Relaxed point defects in Al4GeO8 (C2/m)

Each is one defect in a periodic cell, named by the atoms that it adds and removes. Nearby atoms may have rearranged, and its site needn't be the most stable one. Unless it was free, the lattice is the bulk crystal's, which may come from another functional.

One interstitial Ni atom (Al32Ge8NiO64, charge -4), loosely relaxed in r2SCAN:
105
Lattice="5.1891 -5.822 -7.5284 -5.1891 -5.822 7.5284 -6.5399 -5.822 -7.5229" pbc="T T T"
Al -0.161 -10.161 -12.251
O -2.029 -10.162 -11.714
O 0.009 -8.712 -10.927
Al -1.881 -11.746 -10.402
Al -1.852 -8.719 -10.361
O -3.74 -11.683 -9.972
O -3.726 -8.706 -9.988
Al -4.612 -13.127 -9.687
Al -4.57 -10.188 -9.68
O -1.827 -10.274 -9.399
Al 1.377 -8.682 -9.418
O -1.621 -7.293 -9.233
O -5.389 -15.993 -8.067
O -5.39 -13.09 -8.099
O -5.419 -10.188 -8.136
O -5.381 -7.264 -8.093
Ge -1.437 -10.141 -7.671
O 2.055 -8.349 -7.729
Ge -6.516 -14.541 -7.513
Ge -6.507 -11.622 -7.513
Ni 0.429 -9.222 -7.499
Ge -6.544 -8.703 -7.489
Ge -6.525 -5.821 -7.478
Ge -0.978 -7.436 -7.42
O -2.899 -9.3 -7.087
O -2.005 -5.493 -6.952
O -1.892 -11.77 -6.893
Al 2.348 -7.399 -6.281
O -5.703 -14.532 -5.854
O -5.678 -8.755 -5.855
O -5.681 -5.785 -5.852
O -5.683 -11.642 -5.849
O 0.491 -7.268 -5.773
O 0.182 -10.137 -5.693
Al -2.707 -8.726 -5.443
Al -2.623 -5.81 -5.375
Al 3.272 -4.399 -5.431
Al -2.616 -11.637 -5.286
O 2.329 -5.817 -5.349
O -3.535 -13.11 -5.152
O -3.593 -7.242 -5.122
O -3.538 -4.333 -5.093
O 2.361 -8.719 -5.049
O -3.539 -10.228 -4.877
Al -5.445 -7.269 -4.758
Al 0.54 -5.784 -4.764
Al -5.349 -13.106 -4.726
Al -5.364 -10.19 -4.72
Al 0.523 -8.739 -4.652
O -7.23 -13.09 -4.118
O -7.201 -10.203 -4.064
O -1.391 -8.708 -4.091
O -1.331 -5.828 -4.098
O -1.329 -11.632 -4.04
O -7.12 -7.315 -4.01
O 0.714 -4.366 -3.459
O -5.211 -11.666 -3.41
O -5.143 -8.755 -3.413
O 0.647 -7.287 -3.365
O -5.172 -5.758 -3.424
O 0.684 -10.169 -3.322
Al -7.009 -8.684 -2.762
Al -1.178 -7.263 -2.761
Al -7.03 -11.629 -2.721
Al -1.17 -10.181 -2.721
Al -1.146 -4.355 -2.746
O -2.993 -13.028 -2.488
O -2.981 -7.256 -2.374
O -2.942 -4.354 -2.379
O -8.871 -11.627 -2.342
O -8.846 -8.739 -2.284
O -2.979 -10.188 -2.24
Al -9.801 -13.083 -2.144
Al -3.971 -11.636 -2.106
Al -9.775 -10.179 -2.089
Al -3.915 -8.712 -2.126
Al -3.936 -5.777 -2.125
O -6.674 -10.149 -1.689
O -0.796 -5.81 -1.654
O -0.742 -2.89 -1.677
O -0.782 -11.642 -1.635
O -0.815 -8.71 -1.645
O -6.696 -7.264 -1.622
O -4.804 -11.623 -0.569
O -4.727 -8.765 -0.567
O -4.62 -6.021 -0.58
Ge -5.889 -10.186 0.004
Ge -5.801 -7.255 0.001
O -1.107 -10.159 0.548
O -6.952 -8.665 0.617
O -1.101 -7.257 0.584
O -1.082 -4.365 0.619
O -1.067 -1.418 0.632
O -5.064 -10.164 1.686
O -5.038 -7.258 1.706
Al -1.931 -7.265 2.135
Al -7.768 -8.732 2.171
Al -1.904 -4.303 2.187
O -2.852 -8.736 2.292
O -2.826 -5.795 2.36
Al -4.685 -8.717 2.742
Al -4.676 -5.783 2.75
O -6.516 -8.717 3.466
O -4.482 -7.247 4.077
Al -6.348 -7.253 4.785

One interstitial Ni atom (Al32Ge8NiO64, charge -3, atomic moments summing to 0.9 μB), loosely relaxed in r2SCAN:
105
Lattice="5.1891 -5.822 -7.5284 -5.1891 -5.822 7.5284 -6.5399 -5.822 -7.5229" pbc="T T T"
Al -0.164 -10.169 -12.245
O -2.053 -10.17 -11.691
O 0.004 -8.718 -10.927
Al -1.902 -11.726 -10.373
Al -1.891 -8.721 -10.373
O -3.76 -11.69 -10.002
O -3.754 -8.687 -10.003
Al -4.623 -13.13 -9.691
Al -4.568 -10.187 -9.691
Al 1.412 -8.686 -9.465
O -1.94 -10.238 -9.332
O -1.637 -7.271 -9.277
O -5.387 -15.998 -8.061
O -5.382 -13.093 -8.093
O -5.372 -10.181 -8.116
O -5.374 -7.255 -8.087
O 2.105 -8.285 -7.773
Ge -1.354 -10.133 -7.648
Ge -0.714 -7.362 -7.641
Ge -6.513 -14.54 -7.501
Ge -6.495 -11.622 -7.509
Ni 0.53 -9.265 -7.543
Ge -6.527 -8.697 -7.486
Ge -6.518 -5.818 -7.468
O -1.945 -11.724 -6.907
O -2.482 -8.883 -6.942
O -1.81 -5.832 -6.913
Al 2.377 -7.394 -6.3
O -5.708 -14.546 -5.844
O -5.701 -11.647 -5.845
O -5.665 -8.748 -5.844
O 0.367 -7.266 -5.781
O -5.677 -5.788 -5.833
O 0.144 -10.127 -5.706
O 2.285 -5.83 -5.379
Al 3.25 -4.412 -5.428
Al -2.615 -11.669 -5.283
Al -2.752 -8.754 -5.254
Al -2.608 -5.836 -5.343
O -3.547 -13.128 -5.162
O -3.523 -4.365 -5.158
O 2.323 -8.712 -5.086
O -3.577 -10.266 -4.968
O -3.591 -7.24 -5.049
Al 0.512 -5.797 -4.752
Al -5.367 -13.113 -4.735
Al -5.399 -10.195 -4.726
Al 0.494 -8.736 -4.659
Al -5.462 -7.263 -4.739
O -7.249 -13.093 -4.138
O -7.225 -10.192 -4.064
O -1.333 -5.831 -4.072
O -1.342 -11.619 -4.037
O -1.404 -8.706 -4.045
O -7.121 -7.31 -3.983
O 0.71 -4.366 -3.467
O -5.225 -11.657 -3.426
O -5.147 -8.776 -3.392
O 0.64 -7.293 -3.378
O -5.193 -5.732 -3.385
O 0.673 -10.166 -3.335
Al -7.067 -11.624 -2.763
Al -1.158 -10.179 -2.701
Al -7.028 -8.688 -2.747
Al -1.175 -7.259 -2.724
Al -1.13 -4.354 -2.742
O -2.989 -13.021 -2.531
O -8.894 -11.624 -2.363
O -2.924 -4.362 -2.402
O -2.976 -10.162 -2.28
O -8.859 -8.743 -2.296
O -2.979 -7.248 -2.345
Al -9.828 -13.072 -2.154
Al -3.943 -11.614 -2.177
Al -9.793 -10.176 -2.095
Al -3.921 -8.696 -2.097
Al -3.939 -5.765 -2.097
O -6.722 -10.187 -1.654
O -0.72 -2.888 -1.677
O -0.787 -11.644 -1.627
O -0.804 -8.714 -1.629
O -6.723 -7.269 -1.601
O -0.772 -5.799 -1.646
O -4.75 -11.593 -0.621
O -4.753 -8.787 -0.555
O -4.607 -6.079 -0.555
Ge -5.894 -10.208 0.008
Ge -5.828 -7.277 0.003
O -1.104 -10.167 0.563
O -6.994 -8.738 0.61
O -1.102 -7.258 0.578
O -1.07 -4.354 0.62
O -1.043 -1.417 0.652
O -5.102 -10.181 1.688
O -5.109 -7.265 1.711
Al -1.954 -7.268 2.114
Al -7.774 -8.742 2.183
Al -1.926 -4.299 2.173
O -2.879 -8.743 2.272
O -2.853 -5.793 2.334
Al -4.702 -8.723 2.741
Al -4.698 -5.777 2.741
O -6.524 -8.725 3.471
O -4.502 -7.238 4.061
Al -6.338 -7.252 4.784

One interstitial Ni atom (Al32Ge8NiO64, charge -1, atomic moments summing to 1 μB), loosely relaxed in r2SCAN:
105
Lattice="5.1891 -5.822 -7.5284 -5.1891 -5.822 7.5284 -6.5399 -5.822 -7.5229" pbc="T T T"
Al -0.175 -10.188 -12.291
O -2.036 -10.204 -11.601
O -0.007 -8.707 -10.962
Al -1.877 -8.759 -10.328
Al -1.815 -11.641 -10.248
O -3.717 -8.78 -9.934
O -3.646 -11.645 -9.83
Al -4.626 -10.217 -9.671
Al 1.299 -8.701 -9.69
Al -4.573 -13.101 -9.623
O -1.844 -7.278 -9.293
O -1.437 -10.168 -9.19
O -5.403 -16.009 -8.093
O -5.4 -13.102 -8.071
O -5.405 -10.193 -8.094
O 0.836 -9.179 -8.065
O -5.388 -7.279 -8.113
Ni 1.033 -7.282 -7.686
Ge -1.098 -7.281 -7.626
Ge -6.538 -14.559 -7.509
Ge -6.537 -11.644 -7.51
Ge -0.589 -10.217 -7.52
Ge -6.525 -8.733 -7.523
Ge -6.523 -5.825 -7.522
O -1.772 -11.654 -6.943
O -1.898 -8.854 -6.935
O -1.896 -5.707 -6.935
O -5.726 -8.73 -5.854
O -5.726 -5.829 -5.853
O -5.745 -14.564 -5.847
O -5.745 -11.639 -5.847
O 0.105 -10.186 -5.809
O 0.131 -7.28 -5.704
Al -2.579 -11.652 -5.376
Al 3.262 -4.375 -5.377
Al -2.598 -8.762 -5.321
Al 3.279 -7.279 -5.344
Al -2.598 -5.798 -5.321
O -3.542 -13.102 -5.238
O -3.548 -10.216 -5.165
O 2.338 -8.73 -5.15
O -3.519 -7.28 -5.183
O 2.338 -5.828 -5.151
O -3.548 -4.344 -5.166
Al -5.373 -13.102 -4.772
Al -5.364 -10.193 -4.763
Al -5.358 -7.28 -4.762
Al 0.492 -8.726 -4.734
Al 0.492 -5.833 -4.734
O -7.246 -13.101 -4.139
O -1.317 -11.643 -4.094
O -7.226 -10.176 -4.074
O -7.208 -7.279 -4.055
O -1.359 -8.727 -4.037
O -1.359 -5.832 -4.038
O -5.197 -11.673 -3.434
O 0.691 -10.172 -3.438
O -5.158 -8.736 -3.449
O -5.158 -5.822 -3.449
O 0.69 -4.387 -3.438
O 0.709 -7.279 -3.35
Al -7.067 -11.619 -2.801
Al -1.155 -10.193 -2.756
Al -1.156 -4.366 -2.756
Al -7.004 -8.738 -2.72
Al -1.149 -7.279 -2.72
O -2.908 -13.101 -2.578
O -2.963 -10.191 -2.464
O -2.965 -4.368 -2.467
O -8.907 -11.6 -2.406
O -8.836 -8.735 -2.303
O -2.982 -7.28 -2.336
Al -9.755 -13.101 -2.157
Al -3.89 -11.679 -2.163
Al -9.815 -10.163 -2.142
Al -3.903 -8.756 -2.143
Al -3.902 -5.803 -2.143
O -0.782 -11.651 -1.666
O -6.629 -10.211 -1.662
O -6.67 -7.279 -1.66
O -0.783 -2.907 -1.667
O -0.802 -8.747 -1.64
O -0.802 -5.811 -1.64
O -4.718 -8.669 -0.586
O -4.719 -5.891 -0.587
O -4.358 -11.206 -0.54
Ge -5.778 -10.164 0.007
Ge -5.85 -7.28 0.005
O -1.115 -10.205 0.592
O -6.961 -8.729 0.586
O -1.131 -7.279 0.569
O -1.115 -4.355 0.592
O -1.125 -1.457 0.594
O -5.083 -10.195 1.718
O -5.041 -7.28 1.676
Al -1.954 -7.279 2.118
Al -7.769 -8.73 2.153
Al -1.928 -4.361 2.15
O -2.87 -8.746 2.316
O -2.869 -5.813 2.315
Al -4.694 -8.739 2.749
Al -4.693 -5.821 2.749
O -6.507 -8.739 3.435
O -4.47 -7.279 4.072
Al -6.295 -7.279 4.742

One interstitial Ni atom (Al32Ge8NiO64, charge +3, atomic moments summing to 1 μB), loosely relaxed in r2SCAN:
105
Lattice="5.1891 -5.822 -7.5284 -5.1891 -5.822 7.5284 -6.5399 -5.822 -7.5229" pbc="T T T"
Al -0.222 -10.184 -12.264
O -2.059 -10.219 -11.531
O 0.029 -8.731 -10.999
Al -1.837 -8.728 -10.283
Al -1.804 -11.618 -10.153
O -3.624 -11.629 -9.766
O -3.638 -8.724 -9.769
Al 1.278 -8.727 -9.729
Al -4.556 -13.102 -9.637
Al -4.58 -10.182 -9.622
O -1.302 -10.128 -9.153
O -1.396 -7.28 -9.211
O -5.409 -16.038 -8.059
O -5.413 -13.102 -8.089
O -5.409 -10.165 -8.058
O -5.501 -7.28 -8.067
O 0.714 -8.57 -8.01
Ge -0.753 -7.281 -7.552
Ge -0.581 -10.226 -7.466
O 3.702 -7.28 -7.23
O -1.718 -11.629 -6.918
O -1.714 -8.737 -6.927
O -1.714 -5.823 -6.927
Al 1.855 -7.28 -6.809
O 0.254 -7.28 -5.893
O -5.809 -14.583 -5.839
O -5.809 -11.621 -5.839
O 0.242 -10.149 -5.844
O -6.098 -8.591 -5.791
O -6.098 -5.97 -5.792
Al -2.622 -11.634 -5.402
Al -2.596 -8.74 -5.38
O 2.399 -8.594 -5.429
Ni -7.754 -7.28 -5.427
O 2.4 -5.966 -5.429
Al -2.596 -5.821 -5.381
Al 3.296 -4.418 -5.39
O -3.593 -10.164 -5.264
O -3.565 -7.28 -5.276
O -3.593 -4.396 -5.265
O -3.555 -13.102 -5.237
Al -5.385 -13.102 -4.793
Al -5.411 -10.198 -4.736
Al 0.541 -8.742 -4.693
Al 0.541 -5.819 -4.692
Al -5.3 -7.28 -4.645
O -1.339 -11.619 -4.125
O -1.33 -8.713 -4.104
O -1.33 -5.847 -4.105
O -7.231 -13.102 -4.04
O -7.248 -10.163 -4.002
O -7.144 -7.28 -3.778
O -5.16 -11.652 -3.47
O 0.765 -10.166 -3.451
O -5.107 -8.755 -3.47
O 0.765 -7.281 -3.463
O -5.107 -5.805 -3.47
O 0.764 -4.394 -3.451
Al -7.026 -11.654 -2.755
Al -1.155 -10.182 -2.789
Al -1.155 -4.378 -2.79
Al -1.145 -7.28 -2.737
Al -6.992 -8.764 -2.624
O -2.956 -13.102 -2.4
O -2.972 -10.203 -2.375
O -2.972 -7.28 -2.374
O -2.973 -4.357 -2.375
O -8.827 -11.658 -2.241
Al -3.911 -11.655 -2.2
O -8.813 -8.752 -2.238
Al -9.798 -13.102 -2.104
Al -9.768 -10.199 -2.094
Al -3.884 -8.744 -2.136
Al -3.884 -5.816 -2.136
O -0.779 -11.642 -1.75
O -0.764 -8.744 -1.696
O -0.764 -5.816 -1.696
O -0.779 -2.919 -1.749
O -6.491 -10.255 -1.624
O -6.551 -7.28 -1.583
O -4.474 -11.812 -0.481
O -4.638 -8.753 -0.544
O -4.638 -5.807 -0.544
Ge -0.056 -11.597 -0.095
Ge -0.056 -2.963 -0.094
Ge -0.022 -8.719 -0.004
Ge -0.022 -5.841 -0.004
Ge -5.769 -10.156 0.062
Ge -5.759 -7.28 0.058
O -1.163 -10.186 0.523
O -1.163 -4.375 0.524
O -6.908 -8.753 0.611
O -1.149 -7.28 0.563
O -4.947 -10.234 1.684
O -4.963 -7.28 1.687
Al -7.811 -8.748 2.126
Al -1.894 -4.32 2.138
Al -1.916 -7.28 2.159
O -2.808 -8.769 2.374
O -2.808 -5.791 2.374
Al -4.627 -8.743 2.759
Al -4.627 -5.818 2.759
O -6.529 -8.763 3.403
O -4.458 -7.28 4.078
Al -6.328 -7.28 4.688

One interstitial Ni atom (Al80Ge20NiO160, charge +1, atomic moments summing to 1 μB), relaxed in r2SCAN:
261
Lattice="0 -14.5549 0 -1.3508 0 -15.0514 11.0536 -7.2774 -7.5312" pbc="T T T"
Al 7.765 -20.38 -20.44
Al 7.764 -17.467 -20.442
Al 7.775 -14.556 -20.435
Al 7.782 -11.645 -20.431
Al 7.781 -8.733 -20.434
O 6.827 -7.285 -20.252
O 6.829 -18.924 -20.248
O 6.831 -16.009 -20.246
O 6.838 -13.099 -20.244
O 6.84 -10.188 -20.246
O 9.001 -20.379 -19.13
O 9.001 -17.465 -19.134
O 9.011 -14.558 -19.128
O 9.013 -11.644 -19.124
O 9.012 -8.732 -19.126
O 5.203 -17.466 -18.513
O 5.205 -14.552 -18.509
O 5.215 -11.645 -18.503
O 5.215 -8.731 -18.507
O 5.204 -5.823 -18.511
Al 9.191 -18.919 -17.822
Al 3.346 -17.466 -17.798
Al 9.204 -16.007 -17.813
Al 3.348 -14.557 -17.795
Al 9.215 -13.098 -17.805
Al 3.36 -11.647 -17.78
Al 9.218 -10.187 -17.804
Al 3.356 -8.727 -17.776
Al 9.217 -7.275 -17.809
Al 3.347 -5.819 -17.796
O 7.375 -18.922 -17.391
O 7.378 -16.011 -17.392
O 7.385 -13.101 -17.391
O 7.387 -10.186 -17.389
O 7.389 -7.27 -17.385
Al 6.434 -17.465 -17.205
Al 6.441 -14.554 -17.202
Al 6.452 -11.643 -17.195
Al 6.451 -8.729 -17.197
Al 6.435 -5.822 -17.203
O 9.617 -20.359 -16.734
O 9.583 -17.472 -16.736
O 3.718 -16.011 -16.72
O 9.583 -14.557 -16.728
O 3.714 -13.101 -16.714
O 9.586 -11.643 -16.726
O 3.719 -10.188 -16.706
O 9.59 -8.727 -16.727
O 3.719 -7.273 -16.713
O 3.719 -4.366 -16.72
O 5.638 -17.466 -15.634
O 5.64 -14.554 -15.632
O -0.225 -13.097 -15.644
O 5.642 -11.645 -15.629
O -0.226 -10.19 -15.639
O 5.642 -8.731 -15.63
O -0.224 -7.278 -15.637
O 5.64 -5.822 -15.631
O -0.224 -4.367 -15.636
O -0.224 -1.454 -15.638
Ge 10.368 -20.396 -15.051
Ge 10.322 -17.436 -15.056
Ge 4.512 -16.011 -15.051
Ge 10.37 -14.533 -15.057
Ge 4.511 -4.366 -15.051
Ge 4.515 -13.102 -15.049
Ge 4.519 -10.188 -15.044
Ge 4.514 -7.276 -15.045
O 9.257 -18.924 -14.484
O 9.23 -15.995 -14.473
O 3.387 -14.554 -14.468
O 9.244 -13.091 -14.474
O 3.389 -11.642 -14.466
O 9.248 -10.186 -14.475
O 3.388 -8.736 -14.461
O 9.25 -7.279 -14.476
O 3.386 -5.823 -14.467
O 3.386 -2.911 -14.47
O 5.307 -16.011 -13.384
O -0.557 -14.559 -13.393
O 5.302 -13.097 -13.378
O -0.556 -11.644 -13.399
O 5.306 -10.189 -13.373
O -0.552 -8.731 -13.391
O 5.303 -7.28 -13.376
O -0.556 -5.821 -13.386
O 5.306 -4.368 -13.383
O -0.557 -2.912 -13.385
Al 8.442 -18.923 -12.911
Al 8.439 -16.005 -12.896
Al 2.585 -14.555 -12.9
Al 8.449 -13.096 -12.902
Al 2.588 -11.646 -12.901
Al 8.453 -10.188 -12.904
Al 2.584 -8.734 -12.895
Al 8.449 -7.279 -12.904
Al 2.584 -5.823 -12.899
Al 2.585 -2.912 -12.901
O 7.509 -17.467 -12.722
O 1.646 -16.01 -12.713
O 7.505 -14.548 -12.712
O 1.644 -13.098 -12.715
O 7.51 -11.641 -12.712
O 1.648 -10.192 -12.686
O 7.51 -8.734 -12.713
O 1.646 -7.279 -12.71
O 7.508 -5.825 -12.721
O 1.646 -4.367 -12.713
Al 5.675 -17.467 -12.307
Al 5.674 -14.557 -12.306
Al -0.194 -13.106 -12.329
Al 5.682 -11.646 -12.304
Al -0.197 -10.185 -12.326
Al 5.68 -8.732 -12.302
Al -0.186 -7.275 -12.31
Al 5.674 -5.822 -12.304
Al -0.184 -4.367 -12.307
Al -0.184 -1.458 -12.31
O 9.684 -18.92 -11.61
O 3.82 -17.468 -11.594
O 9.688 -16.014 -11.605
O 3.82 -14.556 -11.592
O 9.684 -13.098 -11.599
O 3.81 -11.639 -11.578
O 9.686 -10.185 -11.599
O 3.809 -8.745 -11.577
O 9.69 -7.27 -11.607
O 3.817 -5.828 -11.591
O 5.882 -16.011 -10.986
O 0.015 -14.551 -10.991
O 5.879 -13.096 -10.98
O -0.007 -11.642 -11.02
O 5.883 -10.19 -10.975
O 0.017 -8.745 -10.987
O 5.876 -7.285 -10.979
O 0.019 -5.826 -10.985
O 5.881 -4.37 -10.986
O 0.019 -2.911 -10.985
Al 9.886 -20.377 -10.283
Al 9.884 -17.463 -10.281
Al 4.026 -16.015 -10.273
Al 9.893 -14.553 -10.28
Al 4.027 -13.108 -10.274
Al 9.892 -11.642 -10.278
Al 4.046 -10.194 -10.279
Al 9.892 -8.733 -10.281
Al 4.018 -7.279 -10.27
Al 4.025 -4.369 -10.273
O 8.057 -17.469 -9.873
O 2.195 -16.018 -9.863
O 8.061 -14.562 -9.873
O 2.184 -13.114 -9.885
O 8.058 -11.643 -9.864
O 8.059 -8.73 -9.864
O 2.186 -7.286 -9.856
O 8.057 -5.821 -9.872
O 2.195 -4.372 -9.863
Al 1.215 -11.68 -9.764
O 2.188 -10.211 -9.756
Al 7.114 -18.922 -9.682
Al 7.118 -16.014 -9.683
Al 1.247 -14.571 -9.684
Al 7.128 -13.105 -9.689
Al 7.124 -10.187 -9.674
Al 1.231 -8.729 -9.674
Al 7.118 -7.276 -9.681
Al 1.252 -5.824 -9.678
Al 1.254 -2.918 -9.68
O 10.26 -18.921 -9.212
O 4.396 -17.469 -9.194
O 10.264 -16.012 -9.208
O 4.396 -14.556 -9.192
O 10.259 -13.099 -9.201
O 4.398 -11.647 -9.18
O 10.261 -10.187 -9.202
O 4.379 -8.744 -9.182
O 10.263 -7.275 -9.209
O 4.391 -5.827 -9.191
O 6.318 -18.924 -8.11
O 6.323 -16.019 -8.111
O 0.453 -14.553 -8.109
O 6.337 -13.114 -8.112
O 0.496 -11.614 -8.122
O 6.31 -10.186 -8.101
O 0.429 -8.727 -8.104
O 6.317 -7.277 -8.109
O 0.452 -5.817 -8.108
O 0.457 -2.912 -8.109
Ge 11.048 -18.922 -7.541
Ge 5.189 -17.471 -7.527
Ge 11.052 -16.008 -7.537
Ge 5.197 -14.577 -7.528
Ge 5.244 -11.673 -7.529
Ni 2.256 -10.916 -7.527
Ge 5.199 -8.714 -7.534
Ge 5.185 -5.812 -7.526
Ge -0.675 -4.361 -7.527
Ge -0.672 -1.465 -7.528
O 9.925 -20.379 -6.956
O 9.925 -17.465 -6.956
O 9.927 -14.555 -6.953
O 9.928 -11.644 -6.952
O 9.927 -8.732 -6.954
O 4.061 -16.016 -6.946
O 4.084 -13.105 -6.95
O 4.017 -10.218 -6.932
O 4.061 -7.279 -6.945
O 4.056 -4.365 -6.945
O 5.981 -17.467 -5.86
O 5.983 -14.553 -5.857
O 0.134 -13.088 -5.872
O 0.115 -10.185 -5.874
O 5.95 -8.751 -5.852
O 0.117 -7.276 -5.862
O 5.976 -5.828 -5.858
O 0.117 -4.363 -5.86
O 0.122 -1.45 -5.863
O 5.983 -11.638 -5.849
Al 3.261 -16.009 -5.376
Al 3.282 -13.104 -5.38
Al 3.267 -7.261 -5.371
Al 3.259 -4.359 -5.374
O 2.326 -11.621 -5.298
Al 3.298 -10.152 -5.29
O 2.327 -14.546 -5.198
O 2.329 -8.718 -5.169
O 2.319 -5.814 -5.191
O 2.318 -2.906 -5.191
Al 6.352 -16.011 -4.781
Al 0.495 -14.553 -4.784
Al 6.363 -13.102 -4.772
Al 0.467 -11.638 -4.775
Al 6.375 -10.19 -4.764
Al 0.486 -8.724 -4.781
Al 6.35 -7.28 -4.776
Al 0.487 -5.817 -4.781
Al 6.349 -4.368 -4.782
Al 0.488 -2.908 -4.782
O 4.495 -16.006 -4.069
O 4.496 -13.087 -4.067
O 4.498 -7.281 -4.063
O 4.494 -4.367 -4.069
O 4.521 -10.19 -4.034
O 0.704 -13.087 -3.477
O 0.703 -10.193 -3.476
O 0.693 -7.277 -3.462
O 0.693 -4.364 -3.46
O 0.696 -1.45 -3.464
O 2.865 -11.64 -2.368
O 2.868 -14.553 -2.344
O 2.869 -8.734 -2.339
O 2.866 -5.822 -2.341
O 2.867 -2.911 -2.341
Al 1.929 -13.098 -2.159
Al 1.925 -10.187 -2.153
Al 1.928 -7.277 -2.154
Al 1.928 -4.366 -2.154
Al 1.929 -1.455 -2.155
Ge 0.001 -5.821 -0.003
Ge 0.002 -2.911 -0.004
Ge 0 -0.001 -0.009

One interstitial Fe atom (Al32FeGe8O64, charge +2, atomic moments summing to 3.9 μB), loosely relaxed in r2SCAN:
105
Lattice="5.1891 -5.822 -7.5284 -5.1891 -5.822 7.5284 -6.5399 -5.822 -7.5229" pbc="T T T"
Al -0.205 -10.195 -12.317
O -2.056 -10.202 -11.579
O -0.005 -8.725 -11.02
Al -1.865 -8.737 -10.308
Al -1.808 -11.635 -10.223
O -3.654 -11.646 -9.855
Al 1.223 -8.752 -9.759
O -3.674 -8.733 -9.841
Al -4.599 -13.101 -9.663
Al -4.604 -10.194 -9.67
O -1.416 -10.157 -9.182
O -1.498 -7.28 -9.229
O -5.416 -16.013 -8.105
O -5.427 -13.101 -8.112
O -5.416 -10.19 -8.105
O 0.502 -8.674 -8.123
O -5.451 -7.279 -8.09
Ge -0.825 -7.283 -7.568
Ge -0.652 -10.213 -7.509
Fe 1.897 -7.276 -7.234
O -1.78 -11.638 -6.933
O -1.796 -8.737 -6.935
O -1.793 -5.826 -6.936
O 0.237 -7.276 -5.959
O -5.777 -14.565 -5.87
O -5.777 -11.638 -5.87
O 0.156 -10.171 -5.865
O -5.829 -8.709 -5.839
O -5.827 -5.851 -5.84
Al -2.615 -11.645 -5.382
Al -2.62 -8.741 -5.365
Al -2.62 -5.819 -5.366
Al 3.274 -4.363 -5.385
O 2.349 -5.864 -5.25
O -3.552 -13.102 -5.18
O -3.565 -10.19 -5.209
O 2.351 -8.694 -5.244
O -3.555 -7.28 -5.219
Al 3.397 -7.279 -5.222
O -3.565 -4.371 -5.21
Al -5.401 -13.101 -4.812
Al -5.395 -10.187 -4.788
Al 0.497 -8.745 -4.749
Al -5.354 -7.279 -4.748
Al 0.495 -5.811 -4.747
O -7.253 -13.101 -4.081
O -1.374 -11.641 -4.072
O -7.245 -10.179 -4.051
O -1.349 -8.715 -4.102
O -1.35 -5.843 -4.101
O -7.168 -7.279 -3.963
O -5.195 -11.656 -3.49
O 0.704 -10.183 -3.462
O -5.153 -8.746 -3.457
O 0.722 -7.279 -3.487
O -5.154 -5.813 -3.456
O 0.704 -4.374 -3.461
Al -7.055 -11.644 -2.779
Al -1.164 -10.196 -2.753
Al -1.169 -7.279 -2.754
Al -1.165 -4.362 -2.753
Al -6.997 -8.745 -2.694
O -2.996 -10.195 -2.359
O -2.991 -7.279 -2.357
O -2.996 -4.364 -2.359
O -8.864 -11.647 -2.313
O -8.842 -8.734 -2.327
O -2.998 -13.101 -2.247
Al -3.967 -11.628 -2.23
Al -9.808 -13.101 -2.135
Al -9.793 -10.186 -2.142
Al -3.922 -8.734 -2.147
Al -3.922 -5.825 -2.147
O -0.809 -11.652 -1.666
O -6.606 -10.224 -1.654
O -0.791 -8.737 -1.693
O -0.792 -5.821 -1.693
O -0.809 -2.906 -1.665
O -6.625 -7.279 -1.626
O -4.685 -11.708 -0.591
O -4.708 -8.743 -0.569
O -4.708 -5.815 -0.568
Ge 0.005 -11.618 -0.015
Ge -5.84 -10.168 0.018
Ge -0.019 -8.729 -0.016
Ge -5.834 -7.28 0.025
Ge -0.02 -5.829 -0.015
Ge 0.006 -2.942 -0.015
O -1.149 -10.193 0.557
O -6.969 -8.745 0.595
O -1.147 -7.28 0.557
O -1.15 -4.366 0.557
O -1.264 -1.459 0.578
O -5.032 -10.21 1.663
O -5.051 -7.279 1.68
Al -7.804 -8.737 2.147
Al -1.943 -7.28 2.132
Al -1.917 -4.373 2.145
O -2.865 -8.744 2.343
O -2.864 -5.815 2.342
Al -4.686 -8.736 2.752
Al -4.685 -5.822 2.752
O -6.563 -8.74 3.457
O -4.498 -7.279 4.077
Al -6.335 -7.279 4.761
